Relaxed structures from a DFT study of Mn substituting for Si at the (112)[1-10] symmetric tilt grain boundary in C11b MoSi2

They can include metastable forms and reference structures, such as a clean host or a free molecule. Learned potentials proposed many of the starting structures, and made any amorphous part.

A periodic cell (MnMo27Si53, net moment 4.4 μB), relaxed in r2SCAN:
81
Lattice="9.6053 0 0 0 9.6053 0 4.8027 4.8027 11.7272" pbc="T T T"
Mo 3.2 3.203 0
Mo 6.402 3.203 -0.001
Mo 3.2 6.405 -0.001
Mo 6.402 6.405 0
Si 1.581 1.584 1.287
Si 4.801 1.593 1.295
Si 8.021 1.584 1.287
Si 1.59 4.804 1.295
Si 4.801 4.804 1.289
Si 8.012 4.804 1.295
Si 1.581 8.024 1.287
Si 4.801 8.015 1.295
Si 8.021 8.025 1.287
Si 3.201 3.204 2.618
Si 6.401 3.204 2.618
Si 9.603 3.17 2.625
Si 3.201 6.404 2.618
Si 6.402 6.404 2.618
Si 9.604 6.438 2.625
Si 3.167 9.606 2.626
Si 6.435 9.607 2.625
Mn 9.604 9.607 2.584
Mo 1.637 1.639 3.945
Mo 4.801 1.602 3.911
Mo 7.965 1.64 3.945
Mo 4.801 4.804 3.91
Mo 8.004 4.804 3.911
Mo 11.204 4.804 3.911
Mo 1.637 7.968 3.945
Mo 4.801 8.006 3.911
Mo 7.966 7.969 3.945
Si 3.203 3.206 5.203
Si 6.399 3.206 5.203
Si 9.604 3.207 5.206
Si 3.203 6.403 5.203
Si 6.399 6.402 5.203
Si 9.604 6.401 5.206
Si 3.204 9.607 5.206
Si 6.398 9.607 5.206
Si 9.604 9.607 5.153
Si 4.801 4.804 6.532
Si 8.002 4.804 6.532
Si 11.205 4.804 6.532
Si 4.801 8.005 6.532
Si 8.004 8.007 6.529
Si 11.203 8.007 6.529
Si 4.801 11.208 6.532
Si 8.004 11.206 6.529
Si 11.204 11.207 6.529
Mo 6.402 3.203 7.818
Mo 9.604 3.204 7.825
Mo 12.805 3.203 7.818
Mo 6.403 6.406 7.818
Mo 9.604 6.404 7.825
Mo 12.805 6.406 7.818
Mo 6.401 9.607 7.825
Mo 9.604 9.607 7.81
Mo 12.806 9.607 7.825
Si 4.801 4.804 9.102
Si 8.003 4.804 9.108
Si 11.204 4.804 9.108
Si 4.801 8.006 9.108
Si 8.003 8.006 9.106
Si 11.204 8.006 9.106
Si 4.801 11.207 9.108
Si 8.003 11.208 9.106
Si 11.204 11.208 9.106
Si 6.404 6.407 10.433
Si 9.604 6.405 10.44
Si 12.804 6.407 10.433
Si 6.402 9.607 10.44
Si 9.604 9.607 10.439
Si 12.805 9.606 10.44
Si 6.403 12.807 10.433
Si 9.604 12.808 10.44
Si 12.804 12.807 10.433
Mo 4.801 4.804 11.656
Mo 8.012 4.804 11.72
Mo 11.195 4.804 11.72
Mo 4.801 8.015 11.72
Mo 4.801 11.198 11.72

A periodic cell (MnMo56Si111, net moment 3.9 μB), relaxed in r2SCAN with the first 20 atoms held:
168
Lattice="9.056 0 0 4.528 9.0347 0 0 0 28.2001" pbc="T T T"
Mo 1.132 0.516 0
Mo 5.66 0.516 0
Mo 5.66 5.033 0
Mo 10.188 5.033 0
Si 3.396 4.014 1.13
Si 7.924 4.014 1.13
Si 7.924 8.532 1.13
Si 12.452 8.532 1.13
Si 5.66 2.734 1.343
Si 10.188 2.734 1.343
Si 5.66 7.251 1.343
Si 10.188 7.251 1.343
Si 5.66 2.734 26.857
Si 10.188 2.734 26.857
Si 5.66 7.251 26.857
Si 10.188 7.251 26.857
Si 3.396 4.014 27.07
Si 7.924 4.014 27.07
Si 7.924 8.532 27.07
Si 12.452 8.532 27.07
Mo 3.396 1.692 2.2
Mo 7.924 1.692 2.2
Mo 3.396 6.21 2.199
Mo 7.924 6.21 2.199
Si 1.132 0.558 2.748
Si 5.66 0.558 2.746
Si 5.66 5.075 2.747
Si 10.188 5.074 2.746
Si 3.396 3.955 3.555
Si 7.923 3.955 3.555
Si 7.923 8.473 3.556
Si 12.452 8.473 3.556
Mo 5.66 2.819 4.087
Mo 10.188 2.818 4.088
Mo 5.66 7.336 4.089
Mo 10.188 7.336 4.087
Si 3.395 1.699 4.743
Si 7.924 1.699 4.743
Si 3.396 6.217 4.742
Si 7.923 6.217 4.742
Si 5.659 0.549 5.411
Si 1.131 0.551 5.423
Si 5.659 5.067 5.413
Si 10.187 5.067 5.408
Mo 3.395 3.95 6.083
Mo 7.923 3.949 6.083
Mo 7.922 8.469 6.085
Mo 12.453 8.469 6.085
Si 5.659 2.829 6.702
Si 10.187 2.829 6.702
Si 5.659 7.348 6.701
Si 10.187 7.348 6.702
Si 3.395 1.679 7.395
Si 7.923 1.679 7.395
Si 3.395 6.203 7.396
Si 7.923 6.203 7.396
Mo 1.131 0.56 8.028
Mo 5.659 0.558 8.005
Mo 5.659 5.075 8.006
Mo 10.187 5.078 7.999
Si 3.397 3.963 8.688
Si 7.921 3.963 8.688
Si 7.918 8.483 8.702
Si 12.456 8.483 8.702
Si 10.187 2.796 9.327
Si 5.659 7.34 9.331
Si 10.187 7.325 9.349
Si 5.659 2.811 9.358
Mo 3.395 1.687 10.004
Mo 7.923 1.687 10.004
Mo 3.397 6.212 9.996
Mo 7.921 6.212 9.996
Si 5.659 0.541 10.538
Si 10.187 5.07 10.532
Si 5.659 5.085 10.559
Si 1.131 0.566 10.695
Si 3.398 3.95 11.344
Si 7.919 3.95 11.344
Si 7.905 8.472 11.37
Si 12.468 8.472 11.37
Mo 10.187 2.876 11.849
Mo 5.659 2.804 11.884
Mo 5.659 7.269 11.885
Mo 10.187 7.324 11.89
Si 3.346 1.722 12.698
Si 7.972 1.722 12.698
Si 3.362 6.252 12.738
Si 7.956 6.252 12.738
Si 5.659 0.501 12.954
Si 5.658 4.986 12.968
Si 10.187 5.019 12.964
Mn 1.13 1.617 14.1
Mo 3.347 3.97 14.1
Mo 7.971 3.969 14.1
Si 5.659 8.252 14.1
Mo 8.055 8.441 14.1
Mo 12.318 8.441 14.1
Si 5.659 0.501 15.246
Si 5.659 4.986 15.232
Si 10.187 5.019 15.236
Si 3.346 1.722 15.502
Si 7.972 1.722 15.503
Si 3.362 6.252 15.462
Si 7.956 6.252 15.462
Mo 5.659 2.804 16.316
Mo 5.659 7.269 16.315
Mo 10.187 7.324 16.31
Mo 10.187 2.876 16.351
Si 7.905 8.472 16.831
Si 12.469 8.472 16.831
Si 3.398 3.95 16.856
Si 7.919 3.95 16.856
Si 1.131 0.566 17.505
Si 5.659 5.085 17.641
Si 5.659 0.541 17.663
Si 10.187 5.07 17.669
Mo 3.395 1.687 18.196
Mo 7.923 1.687 18.196
Mo 3.397 6.212 18.204
Mo 7.921 6.212 18.204
Si 5.659 2.811 18.843
Si 10.187 2.796 18.873
Si 5.659 7.34 18.869
Si 10.187 7.325 18.851
Si 3.397 3.963 19.512
Si 7.921 3.963 19.512
Si 7.918 8.483 19.498
Si 12.456 8.483 19.498
Mo 1.131 0.56 20.172
Mo 5.659 0.558 20.196
Mo 5.659 5.075 20.194
Mo 10.187 5.078 20.201
Si 3.395 1.679 20.805
Si 7.923 1.679 20.805
Si 3.395 6.203 20.804
Si 7.923 6.203 20.804
Si 5.659 2.829 21.498
Si 10.187 2.829 21.498
Si 5.659 7.348 21.499
Si 10.187 7.348 21.498
Mo 3.395 3.95 22.117
Mo 7.924 3.95 22.117
Mo 7.922 8.469 22.115
Mo 12.453 8.469 22.115
Si 5.66 0.549 22.789
Si 1.131 0.551 22.777
Si 5.66 5.067 22.787
Si 10.188 5.067 22.792
Si 3.395 1.699 23.457
Si 7.924 1.699 23.457
Si 3.396 6.217 23.458
Si 7.923 6.217 23.458
Mo 5.66 2.819 24.114
Mo 10.188 2.818 24.112
Mo 5.66 7.337 24.112
Mo 10.188 7.336 24.113
Si 3.396 3.955 24.645
Si 7.923 3.955 24.645
Si 7.923 8.473 24.644
Si 12.452 8.473 24.644
Si 1.132 0.558 25.451
Si 5.66 0.558 25.454
Si 5.66 5.075 25.453
Si 10.188 5.075 25.454
Mo 3.396 1.692 26
Mo 7.924 1.692 26
Mo 3.396 6.21 26.001
Mo 7.924 6.21 26.001

A periodic cell (MnMo56Si111, net moment 4.3 μB), relaxed in r2SCAN with the first 20 atoms held:
168
Lattice="9.056 0 0 4.528 9.0347 0 0 0 28.2001" pbc="T T T"
Mo 1.132 0.516 0
Mo 5.66 0.516 0
Mo 5.66 5.033 0
Mo 10.188 5.033 0
Si 3.396 4.014 1.13
Si 7.924 4.014 1.13
Si 7.924 8.532 1.13
Si 12.452 8.532 1.13
Si 5.66 2.734 1.343
Si 10.188 2.734 1.343
Si 5.66 7.251 1.343
Si 10.188 7.251 1.343
Si 5.66 2.734 26.857
Si 10.188 2.734 26.857
Si 5.66 7.251 26.857
Si 10.188 7.251 26.857
Si 3.396 4.014 27.07
Si 7.924 4.014 27.07
Si 7.924 8.532 27.07
Si 12.452 8.532 27.07
Mo 3.396 1.694 2.197
Mo 7.924 1.694 2.197
Mo 3.396 6.211 2.197
Mo 7.924 6.211 2.196
Si 1.132 0.559 2.747
Si 5.659 0.559 2.747
Si 5.659 5.076 2.746
Si 10.188 5.076 2.746
Si 3.395 3.958 3.558
Si 7.923 3.957 3.554
Si 7.923 8.475 3.554
Si 12.451 8.475 3.553
Mo 5.659 2.821 4.085
Mo 10.188 2.821 4.085
Mo 5.66 7.339 4.084
Mo 10.187 7.339 4.084
Si 3.395 1.702 4.743
Si 7.923 1.701 4.742
Si 3.395 6.218 4.741
Si 7.923 6.218 4.742
Si 1.132 0.554 5.41
Si 5.658 0.554 5.41
Si 5.659 5.069 5.409
Si 10.187 5.069 5.409
Mo 3.395 3.955 6.085
Mo 7.923 3.951 6.08
Mo 7.923 8.471 6.081
Mo 12.451 8.473 6.077
Si 5.656 2.832 6.708
Si 10.189 2.832 6.708
Si 5.659 7.349 6.701
Si 10.186 7.349 6.701
Si 3.395 1.693 7.397
Si 7.923 1.685 7.392
Si 3.395 6.201 7.386
Si 7.923 6.2 7.394
Mo 1.132 0.563 8.001
Mo 5.657 0.563 8.001
Mo 5.666 5.081 7.997
Mo 10.179 5.081 7.997
Si 7.922 3.956 8.689
Si 7.922 8.479 8.69
Si 12.45 8.484 8.681
Si 3.394 3.978 8.751
Si 5.64 2.812 9.37
Si 10.204 2.812 9.37
Si 5.663 7.335 9.353
Si 10.181 7.335 9.354
Mo 3.394 1.653 9.985
Mo 7.922 1.689 9.994
Mo 7.922 6.201 10.006
Mo 3.394 6.26 9.962
Si 1.125 0.551 10.543
Si 5.664 0.551 10.543
Si 5.633 5.064 10.53
Si 10.211 5.064 10.53
Si 12.45 8.469 11.343
Mn 3.394 4.032 11.449
Si 7.922 3.957 11.354
Si 7.922 8.47 11.355
Mo 5.715 2.778 11.915
Mo 10.128 2.778 11.915
Mo 5.667 7.331 11.9
Mo 10.177 7.331 11.9
Si 3.394 1.811 12.721
Si 7.922 1.772 12.764
Si 3.394 6.303 12.764
Si 7.922 6.281 12.755
Si 5.603 4.993 12.944
Si 10.239 4.993 12.944
Si 1.129 0.483 12.965
Si 5.658 0.483 12.965
Mo 7.922 3.995 14.119
Mo 7.921 8.511 14.107
Mo 12.45 8.497 14.113
Mo 3.394 3.99 14.206
Si 1.132 0.491 15.229
Si 5.656 0.491 15.229
Si 5.67 5.005 15.219
Si 10.174 5.005 15.219
Si 7.922 1.773 15.441
Si 7.922 6.291 15.434
Si 3.395 1.765 15.45
Si 3.395 6.286 15.46
Mo 5.659 2.811 16.313
Mo 10.186 2.811 16.313
Mo 5.66 7.332 16.308
Mo 10.185 7.332 16.308
Si 7.923 3.95 16.845
Si 7.922 8.466 16.847
Si 12.45 8.467 16.848
Si 3.395 3.951 16.858
Si 1.131 0.553 17.656
Si 5.659 0.553 17.656
Si 5.658 5.072 17.652
Si 10.188 5.072 17.652
Mo 3.395 1.688 18.201
Mo 7.923 1.687 18.2
Mo 3.395 6.208 18.207
Mo 7.923 6.207 18.199
Si 5.659 2.81 18.847
Si 10.186 2.81 18.847
Si 5.659 7.327 18.846
Si 10.186 7.327 18.846
Si 3.395 3.96 19.514
Si 7.923 3.96 19.511
Si 7.923 8.476 19.512
Si 12.451 8.477 19.513
Mo 1.132 0.559 20.194
Mo 5.658 0.559 20.194
Mo 5.659 5.075 20.193
Mo 10.187 5.075 20.193
Si 3.395 1.68 20.806
Si 7.923 1.681 20.805
Si 3.395 6.199 20.806
Si 7.923 6.198 20.804
Si 5.659 2.828 21.498
Si 10.187 2.828 21.498
Si 5.659 7.345 21.498
Si 10.187 7.345 21.498
Mo 3.395 3.95 22.116
Mo 7.923 3.95 22.116
Mo 7.923 8.467 22.116
Mo 12.451 8.467 22.116
Si 1.131 0.549 22.79
Si 5.659 0.549 22.79
Si 5.659 5.066 22.79
Si 10.187 5.066 22.79
Si 3.395 1.698 23.458
Si 7.923 1.698 23.458
Si 3.395 6.216 23.458
Si 7.923 6.216 23.458
Mo 5.659 2.818 24.112
Mo 10.187 2.818 24.112
Mo 5.659 7.336 24.112
Mo 10.188 7.336 24.112
Si 3.396 3.954 24.646
Si 7.923 3.954 24.645
Si 7.923 8.472 24.645
Si 12.451 8.472 24.646
Si 1.132 0.557 25.455
Si 5.66 0.557 25.455
Si 5.66 5.074 25.455
Si 10.188 5.074 25.455
Mo 3.396 1.692 26
Mo 7.924 1.692 26
Mo 3.396 6.21 26.001
Mo 7.924 6.21 26

A periodic cell (MnMo56Si111, net moment 4.3 μB), relaxed in r2SCAN with the first 20 atoms held:
168
Lattice="9.056 0 0 4.528 9.0347 0 0 0 28.2001" pbc="T T T"
Mo 1.132 0.516 0
Mo 5.66 0.516 0
Mo 5.66 5.033 0
Mo 10.188 5.033 0
Si 3.396 4.014 1.13
Si 7.924 4.014 1.13
Si 7.924 8.532 1.13
Si 12.452 8.532 1.13
Si 5.66 2.734 1.343
Si 10.188 2.734 1.343
Si 5.66 7.251 1.343
Si 10.188 7.251 1.343
Si 5.66 2.734 26.857
Si 10.188 2.734 26.857
Si 5.66 7.251 26.857
Si 10.188 7.251 26.857
Si 3.396 4.014 27.07
Si 7.924 4.014 27.07
Si 7.924 8.532 27.07
Si 12.452 8.532 27.07
Mo 3.396 1.694 2.196
Mo 7.923 1.694 2.196
Mo 3.395 6.212 2.197
Mo 7.924 6.212 2.197
Si 1.132 0.559 2.745
Si 5.66 0.559 2.749
Si 5.66 5.076 2.747
Si 10.188 5.078 2.748
Si 3.395 3.959 3.555
Si 7.924 3.959 3.555
Si 7.923 8.476 3.557
Si 12.452 8.476 3.557
Mo 5.659 2.822 4.086
Mo 10.187 2.824 4.079
Mo 5.659 7.338 4.082
Mo 10.187 7.339 4.087
Si 3.396 1.704 4.743
Si 7.923 1.704 4.743
Si 3.396 6.22 4.745
Si 7.923 6.22 4.745
Si 1.131 0.555 5.398
Si 5.659 0.553 5.416
Si 5.659 5.073 5.413
Si 10.187 5.072 5.413
Mo 3.397 3.959 6.081
Mo 7.921 3.959 6.081
Mo 7.927 8.47 6.083
Mo 12.447 8.47 6.083
Si 5.659 2.833 6.704
Si 10.187 2.833 6.705
Si 5.659 7.348 6.704
Si 10.187 7.349 6.71
Si 3.398 1.691 7.392
Si 7.919 1.691 7.392
Si 3.393 6.21 7.403
Si 7.925 6.21 7.403
Mo 1.131 0.567 7.938
Mo 5.659 0.562 8.005
Mo 5.659 5.087 8.009
Mo 10.187 5.072 8.008
Si 3.388 3.963 8.692
Si 7.929 3.963 8.692
Si 7.893 8.498 8.718
Si 12.48 8.498 8.719
Si 5.659 2.821 9.352
Si 10.186 2.772 9.388
Si 5.658 7.313 9.371
Si 10.187 7.333 9.359
Mo 3.44 1.721 9.996
Mo 7.877 1.721 9.997
Mo 3.381 6.201 10.008
Mo 7.935 6.201 10.008
Mn 1.131 0.495 10.521
Si 5.658 0.551 10.546
Si 10.186 5.058 10.545
Si 5.658 5.074 10.556
Si 3.395 3.956 11.354
Si 7.921 3.956 11.354
Si 7.892 8.476 11.375
Si 12.48 8.476 11.375
Mo 5.658 2.808 11.906
Mo 10.186 2.853 11.933
Mo 5.658 7.269 11.947
Mo 10.186 7.336 11.906
Si 3.38 1.771 12.745
Si 7.937 1.771 12.745
Si 3.389 6.287 12.767
Si 7.926 6.287 12.767
Si 1.13 0.483 12.923
Si 5.658 0.496 12.968
Si 5.658 4.988 12.977
Si 10.186 5.025 12.974
Mo 3.393 3.985 14.117
Mo 7.922 3.985 14.117
Mo 7.932 8.501 14.133
Mo 12.439 8.501 14.133
Si 1.13 0.48 15.201
Si 5.658 0.481 15.231
Si 5.658 5.005 15.236
Si 10.186 5.002 15.233
Si 3.394 1.766 15.44
Si 7.923 1.766 15.44
Si 3.393 6.283 15.446
Si 7.924 6.283 15.446
Mo 5.658 2.809 16.309
Mo 10.186 2.806 16.304
Mo 5.658 7.328 16.309
Mo 10.186 7.324 16.313
Si 3.395 3.945 16.846
Si 7.922 3.945 16.846
Si 7.922 8.464 16.847
Si 12.45 8.464 16.847
Si 1.131 0.55 17.645
Si 5.659 0.549 17.655
Si 5.659 5.067 17.659
Si 10.187 5.065 17.657
Mo 3.394 1.685 18.2
Mo 7.923 1.685 18.2
Mo 3.395 6.202 18.201
Mo 7.922 6.202 18.201
Si 5.659 2.806 18.846
Si 10.186 2.804 18.843
Si 5.659 7.325 18.845
Si 10.187 7.323 18.848
Si 3.394 3.956 19.512
Si 7.923 3.956 19.512
Si 7.922 8.474 19.511
Si 12.451 8.474 19.511
Mo 1.131 0.555 20.191
Mo 5.659 0.556 20.193
Mo 5.659 5.073 20.194
Mo 10.187 5.073 20.193
Si 3.394 1.678 20.804
Si 7.923 1.678 20.804
Si 3.395 6.195 20.805
Si 7.923 6.195 20.805
Si 5.659 2.825 21.498
Si 10.187 2.825 21.497
Si 5.659 7.343 21.497
Si 10.187 7.343 21.498
Mo 3.395 3.947 22.115
Mo 7.923 3.947 22.115
Mo 7.923 8.465 22.115
Mo 12.451 8.465 22.115
Si 1.131 0.547 22.789
Si 5.659 0.547 22.79
Si 5.659 5.064 22.79
Si 10.187 5.064 22.79
Si 3.395 1.697 23.457
Si 7.923 1.697 23.457
Si 3.395 6.214 23.457
Si 7.923 6.214 23.457
Mo 5.659 2.817 24.112
Mo 10.187 2.817 24.111
Mo 5.659 7.335 24.111
Mo 10.187 7.335 24.111
Si 3.395 3.953 24.645
Si 7.923 3.953 24.645
Si 7.923 8.471 24.645
Si 12.451 8.471 24.645
Si 1.132 0.556 25.455
Si 5.66 0.556 25.455
Si 5.66 5.074 25.455
Si 10.188 5.073 25.455
Mo 3.396 1.692 26
Mo 7.924 1.692 26
Mo 3.396 6.209 26
Mo 7.924 6.209 26

A periodic cell (MnMo56Si111, net moment 4.5 μB), relaxed in r2SCAN with the first 20 atoms held:
168
Lattice="9.056 0 0 4.528 9.0347 0 0 0 28.2001" pbc="T T T"
Mo 1.132 0.516 0
Mo 5.66 0.516 0
Mo 5.66 5.033 0
Mo 10.188 5.033 0
Si 3.396 4.014 1.13
Si 7.924 4.014 1.13
Si 7.924 8.532 1.13
Si 12.452 8.532 1.13
Si 5.66 2.734 1.343
Si 10.188 2.734 1.343
Si 5.66 7.251 1.343
Si 10.188 7.251 1.343
Si 5.66 2.734 26.857
Si 10.188 2.734 26.857
Si 5.66 7.251 26.857
Si 10.188 7.251 26.857
Si 3.396 4.014 27.07
Si 7.924 4.014 27.07
Si 7.924 8.532 27.07
Si 12.452 8.532 27.07
Mo 3.395 1.693 2.196
Mo 7.923 1.693 2.197
Mo 3.395 6.21 2.197
Mo 7.923 6.21 2.197
Si 1.131 0.557 2.745
Si 5.659 0.557 2.745
Si 5.659 5.075 2.745
Si 10.187 5.075 2.745
Si 3.395 3.956 3.554
Si 7.923 3.956 3.553
Si 7.923 8.473 3.553
Si 12.451 8.473 3.554
Mo 5.659 2.819 4.084
Mo 10.187 2.819 4.084
Mo 5.659 7.337 4.084
Mo 10.187 7.337 4.084
Si 3.395 1.699 4.74
Si 7.923 1.699 4.74
Si 3.395 6.217 4.741
Si 7.923 6.217 4.741
Si 1.131 0.55 5.409
Si 5.658 0.55 5.409
Si 5.658 5.068 5.409
Si 10.187 5.068 5.409
Mo 3.394 3.952 6.077
Mo 7.922 3.951 6.079
Mo 7.922 8.467 6.079
Mo 12.45 8.467 6.08
Si 5.658 2.829 6.699
Si 10.186 2.829 6.699
Si 5.659 7.346 6.702
Si 10.186 7.346 6.702
Si 3.394 1.683 7.389
Si 7.922 1.681 7.391
Si 3.394 6.198 7.398
Si 7.922 6.201 7.394
Mo 1.127 0.556 7.999
Mo 5.661 0.556 7.999
Mo 5.659 5.08 8.001
Mo 10.185 5.08 8.001
Si 3.394 3.958 8.693
Si 7.922 3.963 8.687
Si 7.922 8.476 8.691
Si 12.45 8.474 8.69
Si 5.662 2.813 9.342
Si 10.182 2.814 9.342
Si 5.657 7.33 9.358
Si 10.187 7.33 9.358
Mo 3.394 1.69 9.948
Mo 7.922 1.679 9.98
Mo 3.394 6.192 10.006
Mo 7.922 6.214 9.999
Si 1.143 0.564 10.549
Si 5.644 0.564 10.548
Si 5.657 5.067 10.545
Si 10.187 5.067 10.545
Si 7.921 3.959 11.335
Si 12.449 8.469 11.346
Si 3.393 3.904 11.407
Si 7.921 8.49 11.397
Mo 5.717 2.832 11.873
Mo 10.126 2.832 11.873
Mo 5.646 7.324 11.894
Mo 10.197 7.324 11.894
Si 7.921 1.773 12.743
Mn 3.393 1.744 12.787
Si 3.393 6.294 12.766
Si 7.921 6.286 12.755
Si 1.145 0.491 12.951
Si 5.641 0.491 12.951
Si 5.648 5.008 12.967
Si 10.193 5.008 12.968
Mo 7.921 3.992 14.105
Mo 12.449 8.521 14.1
Mo 3.393 4.069 14.169
Mo 7.921 8.46 14.152
Si 1.14 0.485 15.229
Si 5.646 0.485 15.229
Si 5.656 5.015 15.239
Si 10.186 5.015 15.239
Si 3.393 1.794 15.423
Si 7.921 1.778 15.44
Si 3.393 6.306 15.451
Si 7.921 6.285 15.452
Mo 5.662 2.815 16.315
Mo 10.18 2.815 16.315
Mo 5.656 7.335 16.319
Mo 10.187 7.335 16.319
Si 3.393 3.959 16.847
Si 7.921 3.954 16.847
Si 12.449 8.474 16.848
Si 7.921 8.474 16.855
Si 1.128 0.558 17.658
Si 5.659 0.558 17.658
Si 5.656 5.076 17.66
Si 10.187 5.076 17.66
Mo 3.393 1.694 18.206
Mo 7.922 1.691 18.204
Mo 3.394 6.212 18.215
Mo 7.922 6.209 18.206
Si 5.659 2.814 18.848
Si 10.185 2.814 18.848
Si 5.658 7.331 18.852
Si 10.186 7.331 18.852
Si 3.394 3.964 19.513
Si 7.922 3.962 19.514
Si 7.922 8.482 19.515
Si 12.45 8.481 19.514
Mo 1.13 0.562 20.198
Mo 5.657 0.562 20.198
Mo 5.659 5.079 20.199
Mo 10.185 5.079 20.199
Si 3.394 1.685 20.806
Si 7.922 1.684 20.807
Si 3.394 6.203 20.808
Si 7.922 6.202 20.808
Si 5.658 2.831 21.5
Si 10.186 2.831 21.5
Si 5.658 7.348 21.501
Si 10.186 7.348 21.501
Mo 3.394 3.952 22.119
Mo 7.922 3.952 22.119
Mo 7.922 8.47 22.119
Mo 12.45 8.47 22.12
Si 1.13 0.551 22.792
Si 5.659 0.551 22.792
Si 5.658 5.068 22.792
Si 10.187 5.068 22.792
Si 3.395 1.7 23.459
Si 7.923 1.7 23.459
Si 3.395 6.218 23.46
Si 7.923 6.218 23.459
Mo 5.659 2.82 24.115
Mo 10.187 2.82 24.115
Mo 5.659 7.338 24.115
Mo 10.187 7.338 24.115
Si 3.395 3.956 24.647
Si 7.923 3.956 24.647
Si 7.923 8.474 24.647
Si 12.451 8.474 24.647
Si 1.131 0.558 25.456
Si 5.659 0.558 25.456
Si 5.659 5.075 25.456
Si 10.187 5.075 25.456
Mo 3.395 1.693 26.002
Mo 7.923 1.693 26.002
Mo 3.395 6.21 26.002
Mo 7.923 6.211 26.002

A slab (MnMo56Si111, net moment 2.8 μB), relaxed in r2SCAN with the first 20 atoms held:
168
Lattice="9.056 0 0 4.528 9.0347 0 0 0 40.27" pbc="T T F"
Si 5.659 2.78 17.809
Si 10.187 2.78 17.809
Si 5.659 7.297 17.809
Si 10.187 7.297 17.809
Si 3.395 4.061 18.023
Si 7.923 4.061 18.023
Si 7.923 8.578 18.023
Si 12.451 8.578 18.023
Mo 1.131 0.563 19.155
Mo 5.659 0.563 19.155
Mo 5.659 5.081 19.155
Mo 10.187 5.081 19.155
Si 3.395 4.065 20.284
Si 7.923 4.065 20.284
Si 7.923 8.582 20.284
Si 12.451 8.582 20.284
Si 5.659 2.782 20.499
Si 10.187 2.782 20.499
Si 5.659 7.3 20.499
Si 10.187 7.3 20.499
Si 3.394 2.139 6.498
Si 7.922 2.139 6.498
Si 3.394 6.656 6.498
Si 7.922 6.656 6.498
Mo 5.658 2.809 7.292
Mo 10.186 2.809 7.292
Mo 5.658 7.327 7.292
Mo 10.186 7.327 7.292
Si 3.394 3.993 7.931
Si 7.922 3.993 7.931
Si 7.922 8.511 7.931
Si 12.45 8.511 7.931
Si 1.13 0.597 8.425
Si 5.658 0.597 8.425
Si 5.658 5.115 8.425
Si 10.186 5.115 8.425
Mo 3.394 1.732 9.191
Mo 7.922 1.732 9.191
Mo 3.394 6.249 9.191
Mo 7.922 6.249 9.191
Si 5.658 2.846 9.805
Si 10.186 2.846 9.805
Si 5.658 7.364 9.805
Si 10.186 7.364 9.805
Si 3.394 3.994 10.47
Si 7.922 3.994 10.47
Si 7.922 8.511 10.47
Si 12.45 8.511 10.47
Mo 1.13 0.601 11.131
Mo 5.658 0.601 11.131
Mo 5.658 5.119 11.131
Mo 10.186 5.119 11.131
Si 3.394 1.725 11.763
Si 7.922 1.725 11.763
Si 3.394 6.242 11.763
Si 7.922 6.242 11.763
Si 5.658 2.868 12.448
Si 10.186 2.868 12.448
Si 5.658 7.385 12.448
Si 10.186 7.385 12.448
Mo 3.394 3.997 13.073
Mo 7.922 3.997 13.073
Mo 7.922 8.514 13.073
Mo 12.45 8.514 13.073
Si 1.13 0.598 13.729
Si 5.658 0.598 13.729
Si 5.658 5.115 13.729
Si 10.186 5.115 13.729
Si 3.394 1.743 14.412
Si 7.922 1.743 14.412
Si 3.394 6.26 14.412
Si 7.922 6.26 14.412
Mo 5.658 2.867 15.064
Mo 10.186 2.867 15.064
Mo 5.658 7.384 15.064
Mo 10.186 7.384 15.064
Si 3.394 4.001 15.598
Si 7.922 4.001 15.598
Si 7.922 8.519 15.598
Si 12.45 8.519 15.598
Si 1.131 0.605 16.402
Si 5.659 0.605 16.402
Si 5.659 5.122 16.402
Si 10.187 5.122 16.402
Mo 3.395 1.738 16.955
Mo 7.923 1.738 16.955
Mo 3.395 6.256 16.955
Mo 7.923 6.256 16.955
Mo 3.395 1.741 21.354
Mo 7.923 1.741 21.354
Mo 3.395 6.259 21.355
Mo 7.923 6.259 21.354
Si 1.131 0.607 21.904
Si 5.659 0.607 21.904
Si 5.659 5.124 21.903
Si 10.187 5.124 21.903
Si 3.394 4.003 22.71
Si 7.922 4.003 22.709
Si 7.922 8.521 22.71
Si 12.45 8.521 22.709
Mo 5.659 2.868 23.244
Mo 10.186 2.868 23.244
Mo 5.659 7.386 23.244
Mo 10.186 7.386 23.244
Si 3.394 1.747 23.898
Si 7.922 1.747 23.896
Si 3.394 6.265 23.897
Si 7.922 6.264 23.896
Si 1.13 0.601 24.575
Si 5.658 0.601 24.575
Si 5.658 5.116 24.573
Si 10.186 5.116 24.573
Mo 3.394 4.001 25.237
Mo 7.922 4 25.238
Mo 7.922 8.518 25.238
Mo 12.45 8.518 25.238
Si 5.657 2.877 25.861
Si 10.187 2.877 25.861
Si 5.658 7.395 25.86
Si 10.185 7.396 25.86
Si 7.922 1.729 26.546
Si 3.394 6.246 26.543
Si 7.922 6.247 26.54
Si 3.394 1.728 26.551
Mo 1.129 0.61 27.175
Mo 5.659 0.61 27.175
Mo 5.656 5.126 27.174
Mo 10.188 5.126 27.174
Si 3.394 4.001 27.844
Si 7.922 4.004 27.836
Si 7.922 8.52 27.849
Si 12.45 8.519 27.84
Si 5.656 2.854 28.504
Si 10.187 2.854 28.504
Si 5.659 7.376 28.496
Si 10.184 7.376 28.496
Mo 3.394 1.729 29.136
Mo 7.921 1.737 29.143
Mo 3.394 6.246 29.138
Mo 7.921 6.249 29.133
Si 1.148 0.614 29.812
Si 5.639 0.614 29.812
Si 5.656 5.122 29.786
Si 10.187 5.122 29.786
Si 3.393 3.939 30.486
Si 7.922 3.968 30.457
Si 7.921 8.514 30.52
Si 12.45 8.5 30.459
Mo 5.662 2.873 31.078
Mo 10.181 2.872 31.078
Mo 5.65 7.365 31.06
Mo 10.193 7.365 31.059
Si 7.921 1.715 31.827
Si 7.922 6.187 31.774
Si 3.393 6.282 31.83
Mn 3.394 1.693 32.036
Si 1.17 0.572 32.351
Si 5.617 0.572 32.351
Si 5.667 5.146 32.35
Si 10.176 5.145 32.351
Mo 7.921 3.924 32.961
Mo 3.393 4.049 32.983
Mo 7.922 8.284 33.017
Mo 12.449 8.488 32.964
Si 5.627 3.254 33.73
Si 10.216 3.252 33.729
Si 5.611 7.697 33.75
Si 10.232 7.697 33.75
